Relaxed structures from a DFT study of B on Si's site next to In on Si's site in Si (Fd-3m)

They can include metastable forms and reference structures, such as a clean host or a free molecule. Learned potentials proposed many of the starting structures, and made any amorphous part.

A periodic cell (BInSi214, charge -2), relaxed in HSE06:
216
Lattice="16.3327 0 0 0 0 16.3327 0 -16.3327 0" pbc="T T T"
Si 0.673 -15.66 0.67
Si 6.116 -15.654 0.671
Si 11.571 -15.651 0.678
Si 3.397 -12.936 0.673
Si 8.847 -12.933 0.68
Si 14.291 -12.918 0.693
Si 0.678 -10.217 0.671
Si 6.123 -10.209 0.679
Si 11.57 -10.209 0.681
Si 3.4 -7.485 0.68
Si 8.848 -7.484 0.679
Si 14.295 -7.495 0.69
Si 0.681 -4.761 0.678
Si 6.124 -4.763 0.681
Si 11.575 -4.758 0.677
Si 3.415 -2.041 0.693
Si 8.838 -2.038 0.69
Si 14.294 -2.039 0.674
Si 4.761 -14.293 2.038
Si 10.211 -14.294 2.043
Si 15.653 -14.294 2.041
Si 2.04 -11.572 2.038
Si 7.486 -11.571 2.041
Si 15.654 -8.854 2.048
Si 4.762 -8.847 2.041
Si 10.209 -8.847 2.041
Si 2.039 -6.122 2.043
Si 7.486 -6.124 2.041
Si 12.932 -6.124 2.043
Si 10.208 -3.401 2.043
Si 15.652 -3.4 2.041
Si 2.039 -0.68 2.041
Si 7.479 -0.679 2.048
Si 12.933 -0.68 2.041
Si 12.932 -11.565 2.05
Si 4.768 -3.401 2.05
Si 3.4 -15.651 3.403
Si 8.856 -15.654 3.411
Si 14.294 -15.655 3.408
Si 0.682 -12.933 3.403
Si 6.125 -12.933 3.402
Si 11.573 -12.935 3.408
Si 3.4 -10.208 3.402
Si 8.848 -10.209 3.404
Si 14.294 -10.214 3.408
Si 0.678 -7.477 3.411
Si 6.123 -7.485 3.404
Si 11.57 -7.487 3.404
Si 3.397 -4.76 3.408
Si 8.846 -4.763 3.404
Si 14.292 -4.76 3.407
Si 0.678 -2.038 3.408
Si 6.119 -2.038 3.408
Si 11.573 -2.041 3.407
Si 2.039 -14.293 4.766
Si 7.489 -14.293 4.767
Si 12.934 -14.295 4.774
Si 4.763 -11.57 4.764
Si 10.21 -11.572 4.766
Si 15.653 -11.575 4.769
Si 12.932 -8.856 4.759
Si 2.04 -8.844 4.767
Si 7.486 -8.847 4.765
Si 4.761 -6.123 4.766
Si 10.209 -6.124 4.765
Si 15.656 -6.106 4.783
Si 2.038 -3.399 4.774
Si 7.477 -3.401 4.759
Si 12.934 -3.398 4.771
Si 4.758 -0.68 4.769
Si 10.227 -0.677 4.783
Si 15.653 -0.679 4.778
Si 6.124 -15.651 6.127
Si 0.686 -15.647 6.138
Si 3.402 -12.931 6.125
Si 8.854 -12.936 6.131
Si 14.301 -12.939 6.134
Si 0.682 -10.208 6.127
Si 6.125 -10.208 6.127
Si 11.573 -10.213 6.13
Si 3.397 -7.478 6.131
Si 8.847 -7.485 6.128
Si 14.291 -7.498 6.113
Si 6.12 -4.76 6.13
Si 11.569 -4.764 6.126
Si 3.394 -2.032 6.134
Si 8.835 -2.041 6.113
Si 14.291 -2.042 6.144
Si 11.609 -15.666 6.165
Si 0.667 -4.724 6.165
Si 4.761 -14.294 7.488
Si 10.221 -14.298 7.493
Si 15.634 -14.312 7.506
Si 2.039 -11.572 7.488
Si 7.489 -11.572 7.487
Si 12.934 -11.579 7.489
Si 4.761 -8.844 7.487
Si 10.211 -8.848 7.488
Si 15.653 -8.846 7.489
Si 2.035 -6.112 7.493
Si 7.485 -6.122 7.488
Si 12.94 -6.142 7.468
Si 4.754 -3.399 7.489
Si 10.191 -3.393 7.468
Si 2.021 -0.698 7.506
Si 7.486 -0.68 7.489
Si 15.662 -3.34 7.554
Si 12.993 -0.67 7.554
Si 3.389 -15.647 8.842
Si 0.686 -12.944 8.842
Si 6.124 -12.933 8.846
Si 3.4 -10.208 8.846
Si 8.856 -10.217 8.849
Si 14.294 -10.214 8.85
Si 6.116 -7.477 8.849
Si 11.571 -7.483 8.846
Si 8.849 -4.761 8.846
Si 14.271 -4.771 8.824
Si 11.562 -2.062 8.824
Si 6.119 -2.038 8.85
Si 8.857 -15.66 8.855
Si 11.609 -12.97 8.861
Si 0.673 -7.476 8.855
Si 3.363 -4.724 8.861
Si 14.483 -15.774 8.968
Si 0.559 -1.85 8.968
B 15.802 -0.531 10.058
Si 12.993 -14.359 10.198
Si 2.021 -14.312 10.226
Si 7.486 -14.294 10.207
Si 4.758 -11.575 10.207
Si 10.227 -11.589 10.204
Si 15.653 -11.584 10.207
Si 7.479 -8.854 10.206
Si 2.039 -8.846 10.207
Si 12.933 -8.847 10.208
Si 4.744 -6.106 10.204
Si 10.2 -6.133 10.215
Si 15.648 -6.103 10.212
Si 7.486 -3.4 10.208
Si 12.892 -3.441 10.153
Si 1.973 -3.34 10.198
Si 4.749 -0.679 10.207
Si 10.23 -0.685 10.212
Si 0.559 -15.774 11.377
In 14.482 -1.85 11.378
Si 6.119 -15.655 11.566
Si 11.562 -15.629 11.589
Si 3.394 -12.939 11.559
Si 8.835 -12.918 11.569
Si 14.291 -12.949 11.569
Si 0.678 -10.214 11.566
Si 6.119 -10.214 11.566
Si 11.573 -10.212 11.568
Si 3.415 -7.498 11.569
Si 8.838 -7.495 11.565
Si 14.293 -7.479 11.567
Si 0.704 -4.771 11.589
Si 6.12 -4.76 11.568
Si 11.567 -4.766 11.551
Si 3.383 -2.042 11.569
Si 8.853 -2.039 11.567
Si 15.662 -14.359 12.867
Si 4.754 -14.295 12.926
Si 10.191 -14.273 12.92
Si 2.038 -11.579 12.926
Si 7.477 -11.565 12.928
Si 12.934 -11.577 12.926
Si 4.768 -8.856 12.928
Si 10.208 -8.849 12.928
Si 15.652 -8.847 12.927
Si 2.06 -6.142 12.92
Si 7.484 -6.124 12.928
Si 12.933 -6.114 12.927
Si 4.756 -3.398 12.926
Si 10.219 -3.399 12.927
Si 1.973 -0.67 12.867
Si 7.486 -0.68 12.927
Si 15.708 -3.441 12.968
Si 12.892 -0.625 12.968
Si 3.363 -15.666 14.251
Si 8.849 -15.651 14.289
Si 14.271 -15.629 14.298
Si 0.667 -12.97 14.251
Si 6.12 -12.935 14.288
Si 11.569 -12.932 14.291
Si 3.397 -10.213 14.288
Si 8.846 -10.209 14.29
Si 14.292 -10.212 14.287
Si 0.681 -7.483 14.289
Si 6.124 -7.487 14.29
Si 11.575 -7.483 14.285
Si 3.401 -4.764 14.291
Si 8.85 -4.758 14.285
Si 14.309 -4.766 14.293
Si 0.704 -2.062 14.298
Si 6.12 -2.041 14.287
Si 11.567 -2.024 14.293
Si 2.035 -14.298 15.639
Si 7.485 -14.294 15.649
Si 4.761 -11.572 15.65
Si 15.656 -11.589 15.633
Si 2.039 -8.848 15.649
Si 10.21 -6.122 15.65
Si 12.933 -3.399 15.641
Si 4.744 -0.677 15.633
Si 15.648 -0.685 15.63
Si 12.94 -14.273 15.669
Si 10.209 -11.57 15.651
Si 7.486 -8.847 15.652
Si 12.932 -8.849 15.652
Si 4.762 -6.124 15.651
Si 15.645 -6.133 15.66
Si 2.06 -3.393 15.669
Si 7.484 -3.401 15.652
Si 10.2 -0.687 15.66

A periodic cell (BInSi214, charge -1, net moment 1 μB), relaxed in HSE06:
216
Lattice="16.3327 0 0 0 0 16.3327 0 -16.3327 0" pbc="T T T"
Si 0.678 -15.653 0.677
Si 6.118 -15.653 0.672
Si 11.573 -15.652 0.677
Si 3.401 -12.931 0.677
Si 8.847 -12.932 0.68
Si 14.291 -12.934 0.677
Si 0.677 -10.215 0.674
Si 6.124 -10.208 0.681
Si 11.571 -10.209 0.68
Si 3.401 -7.485 0.684
Si 8.846 -7.485 0.681
Si 14.291 -7.479 0.672
Si 0.679 -4.761 0.679
Si 6.124 -4.762 0.684
Si 11.57 -4.762 0.678
Si 3.4 -2.04 0.679
Si 8.853 -2.038 0.674
Si 14.292 -2.04 0.677
Si 4.763 -14.291 2.04
Si 10.212 -14.293 2.042
Si 15.651 -14.292 2.041
Si 2.041 -11.561 2.033
Si 7.486 -11.569 2.041
Si 12.931 -11.573 2.041
Si 15.649 -8.853 2.036
Si 4.763 -8.845 2.044
Si 10.208 -8.847 2.041
Si 2.038 -6.122 2.045
Si 7.483 -6.124 2.044
Si 12.93 -6.125 2.04
Si 4.76 -3.399 2.045
Si 10.199 -3.402 2.033
Si 15.65 -3.4 2.043
Si 2.039 -0.679 2.043
Si 7.491 -0.678 2.036
Si 12.931 -0.68 2.041
Si 8.855 -15.653 3.409
Si 14.295 -15.656 3.409
Si 3.401 -15.648 3.403
Si 0.679 -12.912 3.387
Si 6.124 -12.93 3.403
Si 11.573 -12.935 3.406
Si 3.401 -10.204 3.404
Si 8.846 -10.208 3.403
Si 14.291 -10.216 3.409
Si 0.675 -7.49 3.398
Si 6.121 -7.482 3.407
Si 11.569 -7.486 3.403
Si 3.393 -4.754 3.413
Si 8.843 -4.762 3.404
Si 14.287 -4.762 3.403
Si 0.676 -2.037 3.407
Si 6.129 -2.036 3.398
Si 11.551 -2.04 3.387
Si 2.037 -14.262 4.739
Si 12.901 -3.398 4.739
Si 7.488 -14.291 4.764
Si 12.934 -14.295 4.773
Si 4.764 -11.565 4.763
Si 10.209 -11.571 4.763
Si 15.649 -11.584 4.779
Si 2.038 -8.843 4.767
Si 7.483 -8.845 4.764
Si 12.93 -8.849 4.764
Si 4.758 -6.119 4.769
Si 10.204 -6.125 4.764
Si 15.652 -6.127 4.762
Si 2.031 -3.392 4.781
Si 7.482 -3.399 4.767
Si 4.765 -0.68 4.762
Si 10.222 -0.678 4.779
Si 15.653 -0.681 4.779
Si 0.692 -15.611 6.099
Si 6.124 -15.648 6.126
Si 3.404 -12.926 6.123
Si 8.85 -12.931 6.126
Si 0.679 -10.209 6.127
Si 6.124 -10.204 6.126
Si 11.57 -10.211 6.126
Si 3.393 -7.476 6.134
Si 8.843 -7.485 6.126
Si 14.287 -7.486 6.127
Si 0.658 -4.756 6.133
Si 6.115 -4.754 6.134
Si 11.565 -4.766 6.123
Si 14.25 -2.053 6.099
Si 3.394 -2.02 6.133
Si 8.848 -2.04 6.127
Si 11.599 -15.66 6.156
Si 14.298 -12.961 6.156
Si 15.542 -3.444 7.444
Si 2.083 -0.571 7.444
Si 4.789 -14.262 7.49
Si 10.213 -14.293 7.487
Si 15.648 -14.339 7.535
Si 2.04 -11.57 7.487
Si 7.494 -11.561 7.486
Si 12.932 -11.574 7.487
Si 10.199 -8.855 7.486
Si 4.76 -8.843 7.489
Si 15.65 -8.846 7.488
Si 2.031 -6.108 7.497
Si 7.482 -6.122 7.489
Si 12.901 -6.15 7.49
Si 4.747 -3.392 7.496
Si 10.209 -3.401 7.487
Si 7.485 -0.679 7.488
Si 12.978 -0.676 7.535
Si 8.85 -15.653 8.849
Si 3.428 -15.611 8.835
Si 0.683 -12.939 8.845
Si 6.141 -12.912 8.849
Si 11.583 -12.944 8.848
Si 3.4 -10.209 8.849
Si 14.292 -10.211 8.849
Si 11.551 -7.502 8.849
Si 8.848 -4.761 8.849
Si 14.25 -4.789 8.836
Si 11.578 -2.044 8.845
Si 8.853 -10.215 8.85
Si 0.676 -7.482 8.851
Si 6.129 -7.49 8.852
Si 3.394 -4.756 8.869
Si 6.12 -2.037 8.851
Si 14.415 -15.776 8.993
In 0.543 -1.904 8.984
Si 1.992 -14.339 10.212
Si 7.486 -14.292 10.209
Si 12.955 -14.317 10.195
Si 4.748 -11.584 10.211
Si 10.218 -11.58 10.208
Si 15.653 -11.577 10.206
Si 7.491 -8.853 10.211
Si 2.039 -8.846 10.209
Si 12.931 -8.847 10.209
Si 4.765 -6.127 10.208
Si 10.222 -6.109 10.211
Si 15.653 -6.11 10.207
Si 7.485 -3.4 10.209
Si 12.978 -3.354 10.212
Si 4.749 -0.681 10.207
Si 10.215 -0.682 10.206
Si 2.083 -3.444 10.318
B 15.453 -0.482 10.406
Si 0.534 -15.776 11.445
Si 14.414 -1.895 11.446
Si 6.118 -15.656 11.565
Si 11.583 -15.655 11.566
Si 3.371 -12.961 11.561
Si 8.851 -12.934 11.569
Si 14.294 -12.944 11.566
Si 0.678 -10.211 11.568
Si 6.118 -10.216 11.569
Si 11.573 -10.212 11.569
Si 3.401 -7.486 11.573
Si 8.855 -7.479 11.569
Si 14.295 -7.479 11.565
Si 0.692 -4.789 11.61
Si 6.124 -4.762 11.573
Si 11.599 -4.732 11.562
Si 3.428 -2.053 11.61
Si 8.85 -2.04 11.568
Si 4.754 -14.296 12.926
Si 10.214 -14.295 12.926
Si 15.665 -14.317 12.905
Si 2.04 -11.574 12.928
Si 7.486 -11.573 12.928
Si 12.934 -11.575 12.926
Si 4.763 -8.849 12.93
Si 10.212 -8.847 12.928
Si 15.651 -8.847 12.929
Si 7.487 -6.125 12.93
Si 12.934 -6.115 12.926
Si 10.213 -3.402 12.928
Si 15.648 -3.354 12.882
Si 1.992 -0.676 12.882
Si 7.486 -0.68 12.929
Si 12.955 -0.693 12.905
Si 2.037 -6.15 12.959
Si 4.789 -3.398 12.959
Si 3.371 -15.66 14.261
Si 8.851 -15.652 14.287
Si 14.294 -15.655 14.277
Si 0.679 -12.945 14.277
Si 6.121 -12.935 14.287
Si 11.572 -12.933 14.288
Si 3.401 -10.211 14.29
Si 8.847 -10.209 14.289
Si 14.291 -10.212 14.287
Si 0.679 -7.502 14.309
Si 6.124 -7.486 14.291
Si 11.573 -7.482 14.287
Si 3.404 -4.766 14.295
Si 8.85 -4.762 14.29
Si 14.298 -4.732 14.261
Si 0.683 -2.044 14.282
Si 6.14 -2.04 14.309
Si 11.583 -2.041 14.277
Si 2.04 -14.293 15.647
Si 7.486 -14.293 15.648
Si 12.934 -14.295 15.646
Si 15.652 -11.58 15.642
Si 12.931 -8.847 15.648
Si 15.649 -6.109 15.637
Si 12.932 -3.402 15.647
Si 4.748 -0.678 15.637
Si 10.218 -0.68 15.642
Si 15.653 -0.682 15.645
Si 4.764 -11.571 15.651
Si 10.21 -11.571 15.65
Si 2.041 -8.855 15.661
Si 7.486 -8.847 15.652
Si 4.764 -6.125 15.656
Si 10.209 -6.125 15.651
Si 2.04 -3.401 15.651
Si 7.494 -3.402 15.661

A periodic cell (BInSi214), relaxed in HSE06:
216
Lattice="16.3327 0 0 0 0 16.3327 0 -16.3327 0" pbc="T T T"
Si 0.68 -15.651 0.68
Si 6.12 -15.651 0.672
Si 11.574 -15.654 0.675
Si 3.404 -12.928 0.678
Si 8.849 -12.932 0.678
Si 14.293 -12.935 0.675
Si 0.679 -10.217 0.671
Si 6.125 -10.207 0.681
Si 11.571 -10.21 0.678
Si 3.401 -7.484 0.687
Si 8.846 -7.486 0.681
Si 14.291 -7.481 0.672
Si 0.678 -4.762 0.681
Si 6.123 -4.762 0.687
Si 11.567 -4.764 0.678
Si 3.401 -2.039 0.681
Si 8.856 -2.04 0.671
Si 14.29 -2.041 0.68
Si 4.765 -14.289 2.039
Si 10.212 -14.292 2.039
Si 15.652 -14.291 2.041
Si 2.043 -11.558 2.032
Si 7.487 -11.568 2.04
Si 12.932 -11.573 2.039
Si 15.648 -8.854 2.034
Si 4.764 -8.843 2.044
Si 10.208 -8.848 2.04
Si 2.038 -6.12 2.047
Si 7.483 -6.125 2.044
Si 12.928 -6.126 2.039
Si 4.76 -3.398 2.047
Si 10.197 -3.403 2.032
Si 15.65 -3.401 2.043
Si 2.041 -0.678 2.043
Si 7.493 -0.676 2.034
Si 12.93 -0.68 2.041
Si 8.855 -15.651 3.407
Si 14.293 -15.653 3.406
Si 3.401 -15.646 3.401
Si 0.678 -12.908 3.383
Si 6.125 -12.928 3.402
Si 11.573 -12.934 3.404
Si 3.401 -10.201 3.404
Si 8.846 -10.207 3.402
Si 14.291 -10.216 3.407
Si 0.675 -7.49 3.398
Si 6.12 -7.481 3.407
Si 11.567 -7.486 3.402
Si 3.392 -4.753 3.415
Si 8.84 -4.762 3.404
Si 14.285 -4.762 3.401
Si 0.675 -2.036 3.404
Si 6.129 -2.036 3.398
Si 11.547 -2.039 3.383
Si 2.04 -14.254 4.733
Si 12.893 -3.401 4.733
Si 7.488 -14.289 4.762
Si 12.933 -14.294 4.771
Si 4.765 -11.562 4.762
Si 10.209 -11.57 4.76
Si 15.65 -11.58 4.777
Si 2.038 -8.841 4.767
Si 7.483 -8.843 4.763
Si 12.928 -8.849 4.761
Si 4.756 -6.117 4.771
Si 10.201 -6.126 4.762
Si 15.646 -6.128 4.76
Si 2.027 -3.387 4.781
Si 7.48 -3.398 4.767
Si 4.767 -0.674 4.76
Si 10.22 -0.678 4.777
Si 15.651 -0.679 4.772
Si 0.684 -15.599 6.085
Si 6.126 -15.646 6.126
Si 3.406 -12.922 6.121
Si 8.849 -12.928 6.123
Si 0.678 -10.206 6.126
Si 6.123 -10.201 6.126
Si 11.567 -10.21 6.123
Si 3.392 -7.473 6.135
Si 8.84 -7.484 6.126
Si 14.285 -7.487 6.126
Si 0.659 -4.757 6.131
Si 6.112 -4.753 6.135
Si 11.561 -4.767 6.121
Si 3.396 -2.02 6.131
Si 8.846 -2.039 6.126
Si 14.238 -2.044 6.085
Si 11.594 -15.655 6.151
Si 14.295 -12.954 6.151
Si 15.498 -3.46 7.428
Si 2.099 -0.526 7.428
Si 4.794 -14.254 7.487
Si 10.209 -14.293 7.484
Si 15.653 -14.322 7.529
Si 2.044 -11.564 7.483
Si 7.495 -11.558 7.484
Si 12.932 -11.57 7.483
Si 10.197 -8.855 7.484
Si 4.76 -8.841 7.489
Si 15.65 -8.845 7.486
Si 12.893 -6.155 7.487
Si 2.027 -6.106 7.5
Si 7.48 -6.12 7.489
Si 4.746 -3.387 7.5
Si 10.203 -3.405 7.483
Si 7.484 -0.678 7.486
Si 12.962 -0.681 7.529
Si 8.847 -15.651 8.847
Si 3.442 -15.599 8.843
Si 0.685 -12.928 8.842
Si 6.144 -12.908 8.849
Si 11.587 -12.947 8.838
Si 3.401 -10.206 8.849
Si 8.856 -10.217 8.848
Si 14.29 -10.208 8.847
Si 11.547 -7.504 8.849
Si 8.846 -4.762 8.849
Si 14.238 -4.802 8.843
Si 11.568 -2.045 8.842
Si 0.675 -7.484 8.852
Si 6.129 -7.49 8.852
Si 3.396 -4.757 8.868
In 0.64 -2.001 8.887
Si 6.123 -2.036 8.852
Si 14.418 -15.779 8.965
Si 1.998 -14.322 10.207
Si 7.486 -14.291 10.208
Si 12.953 -14.314 10.206
Si 4.75 -11.58 10.209
Si 10.223 -11.583 10.208
Si 15.656 -11.568 10.204
Si 7.493 -8.854 10.211
Si 2.041 -8.845 10.21
Si 12.93 -8.846 10.208
Si 4.767 -6.128 10.214
Si 10.22 -6.111 10.209
Si 15.651 -6.116 10.208
Si 7.484 -3.401 10.21
Si 12.962 -3.359 10.207
Si 4.755 -0.679 10.208
Si 10.207 -0.684 10.204
Si 2.099 -3.46 10.362
B 15.384 -0.412 10.476
Si 0.563 -15.779 11.442
Si 14.418 -1.924 11.441
Si 6.121 -15.653 11.567
Si 11.579 -15.661 11.56
Si 3.376 -12.954 11.565
Si 8.852 -12.935 11.566
Si 14.3 -12.94 11.56
Si 0.68 -10.208 11.569
Si 6.12 -10.216 11.569
Si 11.574 -10.213 11.566
Si 3.401 -7.487 11.575
Si 8.855 -7.481 11.569
Si 14.292 -7.482 11.567
Si 0.684 -4.802 11.621
Si 6.126 -4.762 11.575
Si 11.594 -4.737 11.565
Si 3.442 -2.044 11.621
Si 8.847 -2.041 11.569
Si 4.756 -14.294 12.926
Si 10.214 -14.294 12.926
Si 15.653 -14.314 12.906
Si 2.044 -11.57 12.927
Si 7.488 -11.573 12.928
Si 12.933 -11.575 12.926
Si 4.766 -8.849 12.931
Si 10.212 -8.848 12.928
Si 15.652 -8.846 12.93
Si 7.488 -6.126 12.931
Si 12.933 -6.117 12.926
Si 10.209 -3.404 12.927
Si 15.653 -3.359 12.898
Si 1.998 -0.681 12.898
Si 7.486 -0.68 12.93
Si 12.954 -0.681 12.906
Si 2.04 -6.155 12.967
Si 4.794 -3.401 12.967
Si 3.376 -15.655 14.266
Si 8.852 -15.654 14.286
Si 14.3 -15.661 14.28
Si 0.689 -12.947 14.273
Si 6.123 -12.934 14.287
Si 11.574 -12.935 14.285
Si 3.404 -10.21 14.292
Si 8.849 -10.21 14.288
Si 14.293 -10.213 14.286
Si 0.678 -7.504 14.313
Si 6.125 -7.486 14.292
Si 11.573 -7.484 14.287
Si 3.406 -4.767 14.299
Si 8.849 -4.764 14.292
Si 14.295 -4.737 14.266
Si 0.685 -2.045 14.292
Si 6.144 -2.039 14.313
Si 11.587 -2.05 14.273
Si 7.488 -14.292 15.648
Si 12.933 -14.294 15.646
Si 10.211 -11.571 15.649
Si 15.651 -11.583 15.637
Si 12.932 -8.848 15.648
Si 15.65 -6.111 15.64
Si 4.75 -0.678 15.64
Si 10.223 -0.679 15.637
Si 2.044 -14.293 15.651
Si 4.767 -11.57 15.651
Si 2.043 -8.855 15.663
Si 7.487 -8.848 15.652
Si 4.765 -6.126 15.658
Si 10.209 -6.127 15.651
Si 2.044 -3.405 15.657
Si 7.495 -3.404 15.663
Si 12.932 -3.404 15.651
Si 15.656 -0.684 15.652

A periodic cell (BInSi214, charge -2), relaxed in HSE06:
216
Lattice="16.3327 0 0 0 0 16.3327 0 -16.3327 0" pbc="T T T"
Si 0.677 -15.654 0.675
Si 6.115 -15.653 0.672
Si 11.571 -15.65 0.68
Si 3.398 -12.934 0.675
Si 8.846 -12.932 0.681
Si 14.289 -12.932 0.68
Si 0.676 -10.212 0.675
Si 6.123 -10.208 0.679
Si 11.571 -10.207 0.681
Si 3.401 -7.486 0.68
Si 8.848 -7.484 0.679
Si 14.293 -7.476 0.672
Si 0.679 -4.759 0.676
Si 6.125 -4.762 0.68
Si 11.574 -4.759 0.675
Si 3.399 -2.04 0.676
Si 8.852 -2.037 0.675
Si 14.293 -2.037 0.675
Si 4.761 -14.293 2.04
Si 10.21 -14.292 2.045
Si 15.651 -14.293 2.042
Si 2.039 -11.564 2.033
Si 7.485 -11.57 2.042
Si 12.931 -11.571 2.045
Si 15.649 -8.853 2.035
Si 4.763 -8.846 2.042
Si 10.209 -8.846 2.042
Si 2.039 -6.123 2.04
Si 7.485 -6.123 2.042
Si 12.932 -6.121 2.04
Si 4.763 -3.4 2.04
Si 10.203 -3.4 2.033
Si 15.651 -3.399 2.042
Si 2.038 -0.68 2.042
Si 7.492 -0.677 2.035
Si 12.932 -0.679 2.042
Si 3.4 -15.65 3.405
Si 8.855 -15.653 3.412
Si 14.298 -15.659 3.413
Si 0.68 -12.917 3.391
Si 6.124 -12.932 3.403
Si 11.574 -12.935 3.41
Si 3.401 -10.208 3.402
Si 8.848 -10.208 3.404
Si 14.293 -10.216 3.412
Si 0.676 -7.494 3.394
Si 6.123 -7.483 3.404
Si 11.571 -7.484 3.403
Si 3.396 -4.757 3.406
Si 8.847 -4.762 3.402
Si 14.29 -4.761 3.405
Si 0.677 -2.038 3.409
Si 6.133 -2.037 3.394
Si 11.556 -2.04 3.391
Si 2.032 -14.272 4.747
Si 12.911 -3.392 4.747
Si 7.487 -14.293 4.767
Si 12.936 -14.297 4.777
Si 4.762 -11.569 4.765
Si 10.21 -11.571 4.766
Si 15.648 -11.588 4.783
Si 2.039 -8.848 4.764
Si 7.485 -8.846 4.764
Si 12.932 -8.847 4.767
Si 4.761 -6.121 4.766
Si 10.208 -6.123 4.765
Si 15.658 -6.131 4.756
Si 2.038 -3.398 4.775
Si 7.487 -3.4 4.764
Si 4.771 -0.686 4.756
Si 10.227 -0.676 4.783
Si 15.655 -0.683 4.786
Si 6.122 -15.651 6.127
Si 0.7 -15.628 6.118
Si 3.403 -12.931 6.125
Si 8.852 -12.934 6.129
Si 0.679 -10.211 6.128
Si 6.125 -10.208 6.126
Si 11.574 -10.212 6.129
Si 3.396 -7.482 6.13
Si 8.847 -7.486 6.126
Si 14.29 -7.483 6.127
Si 0.662 -4.765 6.123
Si 6.121 -4.757 6.13
Si 11.57 -4.763 6.124
Si 14.267 -2.061 6.118
Si 3.404 -2.023 6.123
Si 8.851 -2.04 6.129
Si 11.608 -15.665 6.165
Si 14.304 -12.969 6.165
Si 15.597 -3.44 7.448
Si 2.079 -0.624 7.448
Si 15.642 -14.359 7.548
Si 4.78 -14.272 7.496
Si 10.218 -14.294 7.49
Si 2.037 -11.576 7.49
Si 7.494 -11.564 7.488
Si 12.933 -11.578 7.49
Si 10.203 -8.855 7.488
Si 4.763 -8.848 7.488
Si 15.651 -8.846 7.489
Si 2.038 -6.113 7.489
Si 7.487 -6.123 7.488
Si 12.911 -6.141 7.495
Si 4.752 -3.398 7.489
Si 10.216 -3.397 7.49
Si 7.485 -0.68 7.489
Si 12.998 -0.669 7.548
Si 3.409 -15.628 8.827
Si 0.68 -12.948 8.847
Si 6.136 -12.917 8.848
Si 3.398 -10.212 8.848
Si 0.678 -7.479 8.849
Si 11.556 -7.497 8.848
Si 8.851 -4.759 8.848
Si 14.267 -4.77 8.827
Si 6.118 -2.038 8.849
Si 11.588 -2.041 8.847
Si 8.852 -15.654 8.85
Si 11.577 -12.938 8.858
Si 8.852 -10.212 8.85
Si 14.293 -10.213 8.85
Si 6.133 -7.494 8.851
Si 3.404 -4.765 8.865
Si 14.412 -15.773 9.039
In 0.489 -1.85 9.039
Si 1.978 -14.359 10.218
Si 7.485 -14.293 10.209
Si 12.95 -14.311 10.19
Si 4.744 -11.588 10.212
Si 10.213 -11.573 10.209
Si 15.65 -11.583 10.21
Si 7.492 -8.853 10.21
Si 2.038 -8.846 10.208
Si 12.932 -8.845 10.209
Si 4.771 -6.131 10.201
Si 10.227 -6.105 10.212
Si 15.655 -6.102 10.204
Si 7.485 -3.399 10.208
Si 12.998 -3.339 10.218
Si 4.741 -0.683 10.204
Si 10.222 -0.678 10.21
Si 2.079 -3.44 10.264
B 15.501 -0.529 10.358
Si 0.488 -15.773 11.448
Si 14.412 -1.849 11.448
Si 6.114 -15.659 11.561
Si 11.583 -15.646 11.574
Si 3.362 -12.969 11.555
Si 8.847 -12.932 11.57
Si 14.285 -12.943 11.574
Si 0.677 -10.213 11.566
Si 6.115 -10.216 11.567
Si 11.571 -10.208 11.57
Si 3.4 -7.483 11.57
Si 8.855 -7.476 11.567
Si 14.298 -7.475 11.561
Si 0.7 -4.77 11.592
Si 6.122 -4.76 11.57
Si 11.608 -4.723 11.555
Si 3.409 -2.061 11.592
Si 8.852 -2.037 11.566
Si 4.75 -14.297 12.923
Si 10.21 -14.292 12.928
Si 15.67 -14.311 12.91
Si 2.037 -11.578 12.927
Si 7.482 -11.571 12.929
Si 12.932 -11.571 12.928
Si 4.761 -8.847 12.928
Si 10.21 -8.843 12.929
Si 15.651 -8.845 12.927
Si 2.032 -6.141 12.948
Si 7.487 -6.121 12.928
Si 12.936 -6.111 12.923
Si 4.78 -3.392 12.949
Si 10.218 -3.398 12.927
Si 15.642 -3.339 12.862
Si 1.978 -0.67 12.862
Si 7.485 -0.679 12.927
Si 12.95 -0.698 12.91
Si 3.362 -15.665 14.251
Si 8.847 -15.65 14.289
Si 14.285 -15.646 14.277
Si 0.67 -12.938 14.283
Si 6.116 -12.935 14.285
Si 11.569 -12.929 14.291
Si 3.398 -10.212 14.286
Si 8.846 -10.207 14.289
Si 14.289 -10.208 14.289
Si 0.679 -7.497 14.303
Si 6.124 -7.484 14.288
Si 11.574 -7.477 14.285
Si 3.403 -4.763 14.29
Si 8.852 -4.759 14.286
Si 14.304 -4.723 14.251
Si 0.68 -2.041 14.272
Si 6.136 -2.04 14.303
Si 11.577 -2.03 14.283
Si 2.037 -14.294 15.642
Si 7.482 -14.292 15.649
Si 12.932 -14.293 15.649
Si 4.761 -11.571 15.65
Si 15.651 -11.573 15.647
Si 12.931 -8.843 15.649
Si 10.21 -6.121 15.65
Si 15.648 -6.105 15.633
Si 2.037 -3.397 15.644
Si 12.933 -3.398 15.642
Si 4.744 -0.676 15.633
Si 10.213 -0.679 15.647
Si 15.65 -0.678 15.638
Si 10.208 -11.569 15.652
Si 2.039 -8.855 15.657
Si 7.485 -8.846 15.651
Si 4.762 -6.123 15.651
Si 7.494 -3.4 15.657
